Relaxed structures from a DFT study of these cases:
- N on O's site near the interface of amorphous HfO2 on amorphous InGaZn4O7
- N on O's site with added H near the interface of amorphous HfO2 on amorphous InGaZn4O7

They can include metastable forms and reference structures, such as a clean host or a free molecule. Learned potentials proposed many of the starting structures, and made any amorphous part.

A periodic cell (Ga11HHf40In11NO156Zn44, charge +1, net moment 1 μB), relaxed in HSE06:
264
Lattice="11 0 0 0 11 0 0 0 26.5684" pbc="T T T"
O 4.393 8.617 0.103
O 2.938 6.484 0.636
O 10.932 7.116 0.575
In 1.472 2.534 0.822
O 6.776 8.959 0.913
O 9.705 9.503 0.909
Zn 0.152 10.8 1.029
Zn 7.326 7.11 1.107
O 6.169 5.559 1.336
Zn 5.885 1.803 1.406
Zn 2.83 8.392 1.351
O 1.278 4.487 1.453
O 1.841 9.978 1.516
In 7.965 10.519 1.547
O 5.151 10.987 1.491
Zn 4.403 6.048 1.928
O 10.868 1.586 2.01
Zn 3.31 0.088 2.141
Zn 10.171 7.964 2.187
O 7.791 1.425 2.29
O 2.628 1.899 2.456
Zn 5.514 9.192 2.462
O 5.407 3.229 2.613
O 8.866 4.075 2.602
Ga 9.295 2.317 2.736
Zn 6.889 4.387 2.718
O 4.217 7.846 2.818
O 8.445 7.237 2.896
Zn 1.526 5.18 3.186
O 3.475 5.456 3.621
O 7.024 9.97 3.553
Zn 0.99 1.87 3.693
In 3.734 3.221 3.738
O 0.139 6.481 3.662
In 9.154 5.582 3.979
O 10.254 9.152 3.961
O 3.978 10.597 4
Zn 5.775 0.245 4.387
O 1.725 3.552 4.436
Zn 8.224 8.714 4.374
O 9.945 1.899 4.491
Ga 3.66 7.136 4.499
O 2.18 8.354 4.624
O 7.174 4.944 4.654
Ga 0.405 7.92 4.794
Zn 10.158 10.954 4.759
O 5.028 2.111 5.043
O 1.28 0.341 5.057
Ga 2.72 10.063 5.153
Zn 6.394 3.389 5.483
O 5.009 7.415 5.69
O 9.963 5.013 5.841
Zn 1.016 4.673 5.926
O 7.999 7.538 6.02
Zn 9.537 3.065 6.093
Zn 6.399 6.1 6.1
O 8.85 10.43 6.089
O 2.267 6.059 6.387
O 5.986 10.873 6.378
Ga 1.178 1.351 6.649
O 10.975 7.874 6.568
O 7.754 2.437 6.738
H 7.628 8.105 6.722
Zn 4.663 1.341 6.767
Zn 5.267 9.025 6.765
Ga 7.653 0.521 6.949
O 0.412 2.994 6.915
O 5.342 4.524 6.891
O 3.297 9.568 6.868
O 2.846 1.175 7.407
In 9.476 6.503 7.394
Zn 10.131 9.537 7.366
Zn 3.666 5.293 7.505
Zn 1.932 7.613 7.614
N 0.094 0.217 7.718
O 7.636 5.516 7.997
O 6.37 8.351 8.298
In 6.57 3.667 8.446
O 5.247 2.031 8.504
Ga 2.697 10.482 8.471
Zn 0.668 3.86 8.745
O 7.707 0.265 8.754
O 10.701 5.537 8.766
O 9.36 8.359 8.76
O 1.418 9.146 8.777
O 2.622 4.145 8.932
O 3.489 6.91 8.861
Zn 3.335 2.359 9.236
Ga 0.264 0.91 9.482
Zn 4.656 8.343 9.47
Zn 5.751 0.557 9.638
In 6.778 6.456 9.638
O 4.215 10.243 9.589
O 2.076 0.769 9.844
O 10.712 2.584 9.842
In 7.697 9.355 9.829
O 5.375 4.908 10.031
In 10.922 8.96 10.299
O 7.38 3.128 10.409
O 10.125 10.888 10.447
Zn 8.28 1.359 10.453
In 3.326 5.522 10.472
Ga 10.311 5.919 10.498
O 6.106 8.015 10.832
O 8.46 6.109 10.89
O 4.105 2.085 11.05
O 0.553 7.151 11.024
O 6.921 10.997 11.102
Zn 5.59 3.355 11.385
O 8.946 8.866 11.496
In 3.348 10.98 11.547
Zn 8.451 4.26 11.65
O 10.457 4.558 11.74
Zn 10.775 2.623 11.803
O 1.604 9.82 11.921
O 3.73 6.991 11.979
O 2.346 4.615 12.105
Zn 2.06 7.972 12.16
O 9.084 1.612 12.317
Zn 9.418 10.621 12.279
Zn 2.77 2.667 12.414
Zn 8.327 7.389 12.565
Ga 5.182 7.967 12.576
O 4.745 9.754 12.576
O 1.043 1.832 12.982
Zn 6.388 10.804 12.962
Zn 0.576 5.443 13.117
O 5.157 4.018 13.181
O 6.558 7.035 13.404
O 3.742 0.94 13.461
O 8.191 4.107 13.567
Zn 3.488 5.059 13.685
Zn 1.056 10.861 13.7
O 6.553 1.627 13.804
O 1.411 7.124 13.766
Ga 8.28 2.282 13.891
O 9.575 6.656 13.889
O 10.216 9.97 13.896
Zn 6.503 5.096 13.977
O 7.19 9.596 14.288
O 2.959 3.183 14.419
Zn 10.761 8.12 14.352
Zn 4.083 10.263 14.614
Hf 4.817 2.232 14.702
O 10.934 4.261 14.653
O 4.53 8.199 14.699
O 2.195 9.721 14.889
Hf 1.134 2.678 14.999
O 9.322 1.534 15.203
Hf 9.283 5.26 15.361
Hf 2.589 7.715 15.418
Hf 8.759 10.324 15.399
O 3.098 5.754 15.462
Hf 6.523 7.854 15.528
O 0.985 0.846 15.606
O 7.273 5.902 15.612
O 4.774 0.684 16.026
O 5.097 3.771 16.051
O 8.485 8.345 16.12
O 8.191 3.764 16.237
O 0.66 7.929 16.161
O 7.546 0.462 16.559
O 10.268 9.985 16.636
O 1.826 3.305 16.815
Hf 1.325 10.268 16.876
O 5.391 6.571 17.013
O 5.882 9.102 17.007
Hf 3.378 4.626 17.148
O 9.822 6.022 17.14
Hf 8.733 2.075 17.237
O 2.92 8.764 17.181
Hf 6.594 4.716 17.378
Hf 10.117 8.027 17.481
Hf 5.853 0.067 17.675
O 1.944 0.694 18.088
O 10.244 3.503 18.066
Hf 4.486 7.922 18.186
O 10.149 1.024 18.302
O 7.241 2.861 18.336
O 2.982 6.227 18.336
Hf 0.904 2.295 18.517
O 4.885 4.261 18.507
O 0.358 9.374 18.647
O 7.681 5.812 18.748
O 8.765 8.657 18.929
O 7.49 0.281 19.019
O 4.736 9.873 18.969
O 5.09 1.481 19.215
O 2.319 3.797 19.206
Hf 9.552 5.091 19.192
O 0.293 6.841 19.337
Hf 9.352 10.602 19.575
O 5.63 7.413 19.839
Hf 4.181 3.217 20.091
Hf 1.844 5.669 20.087
Hf 7.197 1.976 20.321
Hf 7.66 7.669 20.287
O 8.644 3.621 20.384
Hf 1.065 8.759 20.386
O 0.621 1.986 20.518
O 2.394 10.294 20.59
Hf 4.352 10.959 20.56
O 10.937 4.661 20.737
O 2.739 7.551 20.65
O 8.974 1.112 20.853
O 8.978 6.384 20.931
O 5.889 3.406 21.11
O 10.867 10.325 21.054
O 3.325 1.654 21.175
O 3.553 4.968 21.204
O 8.342 9.503 21.294
O 6.153 0.506 21.435
Hf 10.006 2.724 21.568
Hf 4.688 7.371 21.676
Hf 1.575 0.712 21.838
O 4.722 9.426 21.886
O 10.944 7.963 22.078
O 6.715 7.957 22.156
O 1.391 5.921 22.326
Hf 10.214 5.876 22.455
O 7.838 2.522 22.672
O 5.727 5.878 22.672
Hf 6.609 10.011 22.693
O 10.833 1.137 22.95
O 1.708 3.222 22.941
Hf 9.891 9.854 22.856
Hf 6.526 4.059 22.967
O 1.583 9.712 23.016
Hf 2.925 4.646 23.14
O 10.288 3.928 23.2
O 8.27 5.481 23.439
O 3.561 7.305 23.367
Hf 1.53 7.692 23.465
O 4.606 3.472 23.626
O 8.279 10.87 23.558
O 2.371 0.976 23.773
O 8.834 8.259 23.799
Hf 7.11 7.067 24.099
O 5.715 0.599 24.245
Hf 0.518 2.466 24.482
O 10.96 6.716 24.504
O 6.061 8.887 24.488
Hf 7.75 1.499 24.629
Hf 4.052 1.876 24.848
O 2.45 5.685 24.845
O 10.759 9.682 24.768
Zn 9.121 4.132 24.89
O 7.161 3.566 24.962
Hf 1.825 10.431 24.988
O 9.528 2.098 25.11
O 5.598 6.123 25.276
O 2.13 8.412 25.288
Hf 3.906 7.16 25.447
O 2.382 2.916 25.562
Hf 9.845 8.093 25.645
O 10.977 4.107 25.736
O 3.65 0.021 25.756
O 8.19 6.991 25.928
O 0.818 0.892 26.045
Hf 5.551 10.188 26.031
O 7.272 0.383 26.301
Zn 5.897 4.402 26.253
O 5.073 2.623 26.386
Hf 1.07 5.655 26.378

A periodic cell (Ga11HHf40In11NO156Zn44), relaxed in HSE06:
264
Lattice="11 0 0 0 11 0 0 0 26.5684" pbc="T T T"
O 4.386 8.61 0.122
O 10.941 7.112 0.545
O 2.943 6.476 0.642
In 1.467 2.512 0.84
O 6.769 8.959 0.904
O 9.708 9.496 0.877
Zn 0.152 10.786 1.048
Zn 7.342 7.093 1.106
O 6.163 5.537 1.317
Zn 5.908 1.78 1.407
O 1.284 4.472 1.449
Zn 2.853 8.367 1.422
O 1.859 9.966 1.473
O 5.159 10.97 1.506
In 7.976 10.496 1.571
O 10.87 1.58 2.023
Zn 4.417 6.035 1.959
Zn 3.317 0.066 2.149
Zn 10.156 7.922 2.179
O 7.826 1.419 2.288
O 2.63 1.871 2.457
Zn 5.533 9.139 2.49
O 5.415 3.204 2.593
O 8.896 4.111 2.697
Zn 6.917 4.359 2.7
Ga 9.306 2.35 2.767
O 8.424 7.244 2.78
O 4.219 7.811 2.868
Zn 1.471 5.173 3.19
O 3.456 5.421 3.601
O 7.03 9.951 3.568
Zn 0.998 1.842 3.714
In 3.737 3.217 3.715
O 0.116 6.504 3.652
O 10.264 9.17 3.921
O 3.972 10.584 4.006
In 9.034 5.716 4.114
Zn 5.764 0.228 4.376
O 1.729 3.537 4.412
O 9.962 1.87 4.508
Zn 8.214 8.717 4.484
O 7.092 4.869 4.627
Ga 3.619 7.048 4.591
O 2.186 8.35 4.598
Zn 10.142 10.935 4.742
Ga 0.4 7.945 4.767
O 5.003 2.081 5.039
O 1.285 0.31 5.088
Ga 2.732 10.033 5.169
Zn 6.361 3.361 5.494
O 8.27 7.189 5.675
O 5.048 7.379 5.695
O 10.042 4.974 5.844
Zn 1.057 4.695 5.896
Zn 9.562 3.091 6.06
Zn 6.523 6.141 6.076
O 8.824 10.362 6.06
O 2.386 6.094 6.266
O 5.962 10.845 6.38
O 0.074 7.92 6.571
Ga 1.16 1.347 6.658
O 7.776 2.398 6.726
Zn 4.642 1.322 6.763
Zn 5.349 8.966 6.755
Ga 7.636 0.478 6.915
O 0.487 3.031 6.904
O 5.359 4.514 6.899
O 3.301 9.488 6.883
In 9.46 6.558 7.32
O 2.827 1.103 7.403
Zn 10.197 9.551 7.362
Zn 3.706 5.312 7.491
Zn 1.992 7.683 7.537
H 10.043 0.941 7.575
N 10.891 0.393 7.702
O 7.639 5.516 7.996
In 6.578 3.663 8.427
O 6.341 8.335 8.36
O 5.233 2.025 8.497
Ga 2.715 10.456 8.479
O 7.711 0.258 8.733
Zn 0.651 3.892 8.715
O 10.675 5.57 8.733
O 9.382 8.383 8.75
O 1.421 9.161 8.789
O 2.623 4.158 8.908
O 3.473 6.914 8.855
Zn 3.33 2.37 9.231
Ga 0.292 0.92 9.493
Zn 4.646 8.34 9.486
Zn 5.761 0.546 9.608
In 6.76 6.461 9.614
O 4.221 10.243 9.607
O 2.091 0.774 9.841
O 10.742 2.603 9.85
In 7.7 9.344 9.802
O 5.361 4.912 10.035
In 10.918 8.955 10.274
Zn 8.276 1.355 10.445
O 7.375 3.124 10.398
In 3.311 5.524 10.456
Ga 10.287 5.932 10.464
O 10.15 10.896 10.455
O 8.44 6.121 10.884
O 6.087 7.994 10.863
O 0.527 7.153 11.044
O 4.091 2.102 11.055
O 6.919 10.994 11.085
Zn 5.58 3.367 11.371
O 8.932 8.874 11.487
In 3.354 10.992 11.546
Zn 8.434 4.272 11.636
O 10.433 4.578 11.726
Zn 10.768 2.645 11.798
O 1.619 9.832 11.938
O 3.713 6.963 12.02
O 2.321 4.622 12.089
Zn 2.049 7.976 12.159
O 9.08 1.617 12.308
Zn 9.424 10.622 12.267
Zn 2.754 2.683 12.405
Zn 8.307 7.393 12.548
Ga 5.173 7.963 12.574
O 4.738 9.755 12.588
Zn 6.39 10.799 12.944
O 1.031 1.846 12.982
Zn 0.556 5.464 13.091
O 5.149 4.025 13.175
O 6.547 7.04 13.423
O 3.729 0.947 13.464
O 8.181 4.112 13.56
Zn 3.481 5.093 13.652
Zn 1.058 10.87 13.693
O 6.544 1.627 13.791
O 1.398 7.135 13.77
Ga 8.27 2.286 13.876
O 9.556 6.667 13.888
O 10.212 9.978 13.893
Zn 6.494 5.099 13.979
Zn 10.748 8.128 14.345
O 7.181 9.602 14.286
O 2.954 3.202 14.409
O 10.928 4.273 14.644
Zn 4.081 10.269 14.613
Hf 4.809 2.242 14.688
O 4.519 8.209 14.715
O 2.19 9.734 14.9
Hf 1.132 2.694 14.991
O 9.306 1.537 15.193
Hf 9.277 5.267 15.355
Hf 2.58 7.724 15.42
Hf 8.749 10.333 15.389
O 3.097 5.764 15.45
Hf 6.514 7.856 15.528
O 0.975 0.861 15.602
O 7.268 5.905 15.616
O 4.773 0.698 16.023
O 5.096 3.777 16.043
O 8.476 8.353 16.117
O 8.189 3.769 16.234
O 0.649 7.944 16.16
O 7.54 0.467 16.558
O 10.255 9.998 16.631
O 1.824 3.316 16.811
Hf 1.312 10.279 16.87
O 5.385 6.575 17.014
O 5.873 9.108 17.007
Hf 3.378 4.633 17.133
O 9.819 6.031 17.135
Hf 8.729 2.079 17.23
O 2.906 8.768 17.19
Hf 6.591 4.717 17.376
Hf 10.104 8.038 17.474
Hf 5.848 0.074 17.672
O 1.938 0.703 18.081
O 10.242 3.511 18.057
Hf 4.478 7.927 18.187
O 10.144 1.034 18.301
O 7.236 2.859 18.33
O 2.978 6.227 18.326
Hf 0.899 2.304 18.515
O 4.879 4.261 18.5
O 0.335 9.39 18.646
O 7.676 5.806 18.742
O 8.752 8.661 18.923
O 7.486 0.282 19.017
O 4.731 9.879 18.967
O 5.083 1.483 19.212
O 2.314 3.799 19.207
Hf 9.545 5.095 19.19
O 0.298 6.857 19.335
Hf 9.352 10.604 19.572
O 5.631 7.425 19.837
Hf 4.177 3.221 20.089
Hf 1.841 5.672 20.085
Hf 7.195 1.977 20.321
Hf 7.657 7.686 20.3
O 8.643 3.622 20.375
Hf 1.061 8.76 20.376
O 0.622 1.99 20.517
O 2.744 7.56 20.633
O 2.389 10.3 20.573
Hf 4.346 10.963 20.557
O 10.937 4.667 20.726
O 8.973 1.114 20.849
O 8.976 6.393 20.927
O 5.886 3.406 21.106
O 10.867 10.33 21.053
O 3.321 1.657 21.177
O 3.556 4.978 21.191
O 8.344 9.506 21.287
O 6.148 0.508 21.431
Hf 10.005 2.726 21.567
Hf 4.685 7.379 21.673
Hf 1.571 0.705 21.839
O 4.705 9.436 21.893
O 10.945 7.975 22.065
O 6.703 7.978 22.161
O 1.392 5.93 22.311
Hf 10.214 5.883 22.458
O 5.734 5.879 22.643
O 7.836 2.525 22.663
Hf 6.585 10.032 22.718
Hf 9.877 9.853 22.849
O 10.834 1.149 22.941
O 1.725 3.248 22.965
Hf 6.531 4.062 22.967
O 1.613 9.717 23.008
Hf 2.944 4.673 23.139
O 10.29 3.935 23.188
O 8.267 5.483 23.429
O 3.556 7.271 23.358
Hf 1.527 7.702 23.458
O 4.612 3.478 23.627
O 8.275 10.877 23.558
O 2.353 0.984 23.779
O 8.826 8.265 23.787
Hf 7.103 7.07 24.096
O 5.723 0.585 24.229
Hf 0.531 2.463 24.486
O 10.952 6.718 24.474
O 6.048 8.883 24.497
Hf 7.747 1.5 24.645
O 10.772 9.665 24.741
Hf 4.051 1.877 24.848
Zn 9.129 4.132 24.883
O 2.45 5.675 24.854
O 7.171 3.57 24.958
Hf 1.831 10.427 24.999
O 9.532 2.096 25.097
O 5.589 6.114 25.252
O 2.141 8.407 25.273
Hf 3.9 7.157 25.463
O 2.39 2.898 25.587
Hf 9.842 8.092 25.642
O 3.659 0.019 25.748
O 10.979 4.104 25.724
O 8.185 6.99 25.906
O 0.809 0.88 26.044
Hf 5.554 10.176 26.058
O 7.276 0.382 26.311
Zn 5.899 4.397 26.256
O 5.102 2.597 26.367
Hf 1.079 5.641 26.389

A periodic cell (Ga11Hf40In11O157Zn44), relaxed in r2SCAN:
263
Lattice="11 0 0 0 11 0 0 0 26.5684" pbc="T T T"
O 4.377 8.568 0.175
O 10.935 7.091 0.557
O 2.911 6.424 0.717
In 1.44 2.498 0.839
O 6.754 8.931 0.946
O 9.704 9.477 0.869
Zn 7.335 7.072 1.125
Zn 0.16 10.744 1.06
O 6.176 5.506 1.32
Zn 5.877 1.78 1.472
O 1.185 4.45 1.487
Zn 2.874 8.327 1.51
O 1.87 9.929 1.507
O 5.178 10.954 1.532
In 7.972 10.482 1.609
O 10.854 1.536 2.027
Zn 4.429 5.919 2.005
Zn 3.334 0.044 2.146
Zn 10.138 7.934 2.179
O 7.794 1.421 2.331
O 2.623 1.863 2.454
O 5.341 3.26 2.58
Zn 5.527 9.073 2.553
O 8.888 4.094 2.682
Zn 6.918 4.323 2.71
Ga 9.303 2.334 2.804
O 8.419 7.232 2.78
O 4.246 7.69 2.92
Zn 1.521 5.466 3.003
O 3.348 5.306 3.628
O 0.111 6.566 3.612
O 7.048 9.912 3.59
Zn 1.024 1.718 3.681
In 3.747 3.103 3.83
O 10.249 9.192 3.912
O 4.015 10.552 3.994
In 9.045 5.701 4.109
Zn 5.822 0.191 4.406
O 10.004 1.893 4.53
O 2.207 8.325 4.547
Zn 8.246 8.726 4.518
O 7.093 4.888 4.622
Ga 3.586 6.959 4.675
Ga 0.41 7.994 4.76
Zn 10.207 10.951 4.791
O 5.16 2.008 5.035
O 1.956 2.975 4.967
O 1.283 0.216 5.065
Ga 2.755 10.002 5.152
Zn 6.437 3.354 5.496
O 8.302 7.193 5.673
O 5.043 7.341 5.739
O 10.113 4.973 5.806
Zn 1.109 4.607 5.894
Zn 9.598 3.078 6.144
Zn 6.552 6.145 6.109
O 8.923 10.373 6.119
O 2.416 6.058 6.184
O 6.033 10.8 6.409
Ga 1.352 1.562 6.457
O 0.146 7.959 6.572
O 7.808 2.417 6.745
Zn 4.752 1.304 6.784
Zn 5.324 8.946 6.808
Ga 7.711 0.489 6.932
O 5.376 4.485 6.879
O 3.289 9.487 6.878
O 0.408 3.047 7.036
In 9.51 6.609 7.312
O 2.925 1.17 7.362
Zn 10.323 9.636 7.385
Zn 3.75 5.332 7.46
Zn 2.03 7.707 7.539
O 0.245 0.388 7.581
O 7.659 5.55 7.965
In 6.617 3.682 8.431
O 6.305 8.345 8.395
Ga 2.654 10.529 8.429
O 5.27 2.045 8.528
O 7.712 0.292 8.744
O 10.721 5.648 8.734
O 3.503 6.921 8.74
O 9.424 8.448 8.721
Zn 0.653 3.954 8.761
O 1.454 9.153 8.823
O 2.622 4.194 8.905
Zn 3.342 2.399 9.183
Ga 0.253 1.012 9.316
Zn 5.77 0.54 9.614
In 6.765 6.52 9.593
Zn 4.587 8.354 9.625
O 4.188 10.283 9.595
O 2.051 0.858 9.791
O 10.649 2.648 9.807
In 7.736 9.383 9.797
O 5.376 4.963 10.044
In 10.949 9.018 10.287
O 10.127 10.972 10.314
Zn 8.318 1.397 10.4
O 7.396 3.164 10.419
In 3.313 5.587 10.414
Ga 10.31 5.991 10.467
O 8.465 6.159 10.873
O 6.241 8.092 10.907
O 4.066 2.184 11.043
O 6.947 0.051 11.094
O 0.555 7.192 11.064
Zn 5.588 3.406 11.357
In 3.338 0.066 11.505
O 9.014 8.931 11.491
Zn 8.476 4.308 11.62
O 3.754 7.344 11.581
Zn 10.789 2.656 11.745
O 10.495 4.608 11.707
O 1.574 9.93 11.94
Zn 2.057 8.074 12.118
O 2.432 4.753 12.159
Zn 9.485 10.693 12.218
O 9.112 1.643 12.296
Zn 2.754 2.747 12.401
Zn 8.3 7.45 12.512
Ga 5.2 8.044 12.553
O 4.752 9.842 12.597
Zn 6.436 10.834 12.935
O 1.035 1.914 12.976
Zn 0.632 5.496 13.055
O 5.169 4.026 13.193
O 6.544 7.041 13.39
O 3.718 1.006 13.451
O 8.223 4.141 13.546
O 1.46 7.179 13.722
Zn 1.073 10.919 13.695
O 6.576 1.645 13.814
Zn 3.521 5.021 13.8
Ga 8.303 2.311 13.864
Zn 6.524 5.117 13.942
O 9.552 6.715 13.866
O 10.228 10.015 13.873
Zn 10.772 8.156 14.281
O 7.178 9.594 14.267
O 2.946 3.207 14.437
O 10.964 4.334 14.628
O 4.516 8.174 14.627
Zn 4.092 10.3 14.558
Hf 4.824 2.239 14.692
O 2.219 9.764 14.893
Hf 1.114 2.718 15.003
O 9.349 1.564 15.184
Hf 9.295 5.297 15.321
Hf 2.592 7.743 15.398
Hf 8.757 10.34 15.358
O 3.076 5.776 15.513
Hf 6.519 7.855 15.5
O 0.983 0.869 15.594
O 7.271 5.91 15.595
O 4.777 0.686 16.011
O 5.079 3.779 16.057
O 0.644 7.96 16.113
O 8.47 8.363 16.107
O 8.213 3.784 16.223
O 7.552 0.473 16.535
O 10.251 10.015 16.622
O 1.82 3.318 16.831
Hf 1.318 10.281 16.858
O 5.388 6.568 17.008
O 5.856 9.107 16.967
O 9.826 6.037 17.119
Hf 8.748 2.085 17.213
Hf 3.376 4.63 17.19
O 2.908 8.753 17.185
Hf 6.604 4.712 17.363
Hf 10.1 8.041 17.444
Hf 5.857 0.063 17.658
O 1.948 0.693 18.081
O 10.255 3.515 18.063
Hf 4.482 7.91 18.186
O 10.152 1.03 18.303
O 7.24 2.839 18.313
O 2.999 6.229 18.387
Hf 0.904 2.293 18.527
O 4.902 4.256 18.526
O 0.343 9.369 18.631
O 7.686 5.791 18.736
O 8.757 8.634 18.918
O 7.488 0.249 19.008
O 4.748 9.86 18.963
O 5.091 1.471 19.21
O 2.326 3.789 19.228
Hf 9.566 5.101 19.189
O 0.295 6.819 19.343
Hf 9.357 10.583 19.561
O 5.626 7.401 19.845
Hf 4.193 3.204 20.106
Hf 1.835 5.647 20.133
Hf 7.204 1.957 20.306
Hf 7.657 7.671 20.308
O 8.648 3.605 20.368
Hf 1.057 8.739 20.375
O 0.627 1.971 20.526
O 2.389 10.282 20.557
Hf 4.352 10.938 20.557
O 10.937 4.647 20.748
O 2.72 7.54 20.704
O 8.976 1.088 20.846
O 8.967 6.374 20.95
O 5.903 3.379 21.121
O 10.87 10.306 21.053
O 3.332 1.636 21.19
O 3.579 4.969 21.222
O 8.345 9.482 21.285
O 6.157 0.488 21.433
Hf 9.999 2.711 21.574
Hf 4.685 7.336 21.689
Hf 1.581 0.682 21.844
O 4.694 9.411 21.898
O 10.952 7.946 22.071
O 6.698 7.959 22.178
O 1.397 5.886 22.347
Hf 10.207 5.867 22.49
O 7.87 2.504 22.676
O 5.757 5.844 22.656
Hf 6.569 10.014 22.733
Hf 9.874 9.827 22.846
O 10.835 1.111 22.946
O 1.737 3.208 22.959
Hf 6.547 4.024 22.986
O 1.646 9.688 23.01
O 10.303 3.904 23.209
Hf 2.958 4.631 23.168
O 3.58 7.233 23.397
O 8.278 5.447 23.463
Hf 1.553 7.679 23.453
O 4.628 3.435 23.644
O 8.274 10.845 23.563
O 2.356 0.956 23.797
O 8.841 8.215 23.78
Hf 7.096 7.042 24.107
O 5.722 0.553 24.237
Hf 0.54 2.417 24.483
O 10.97 6.682 24.498
O 6.05 8.853 24.527
Hf 7.755 1.458 24.672
O 10.775 9.642 24.736
Hf 4.064 1.84 24.87
Zn 9.133 4.088 24.898
O 2.468 5.62 24.894
O 7.179 3.53 24.984
Hf 1.838 10.388 25.013
O 9.546 2.046 25.11
O 5.585 6.076 25.271
O 2.14 8.364 25.289
Hf 3.892 7.111 25.515
O 2.395 2.873 25.593
Hf 9.841 8.073 25.649
O 10.979 4.056 25.74
O 3.662 10.979 25.777
O 8.174 6.985 25.921
O 0.816 0.839 26.059
Hf 5.557 10.135 26.094
O 7.292 0.331 26.321
Zn 5.908 4.359 26.276
O 5.115 2.556 26.391
Hf 1.051 5.618 26.376
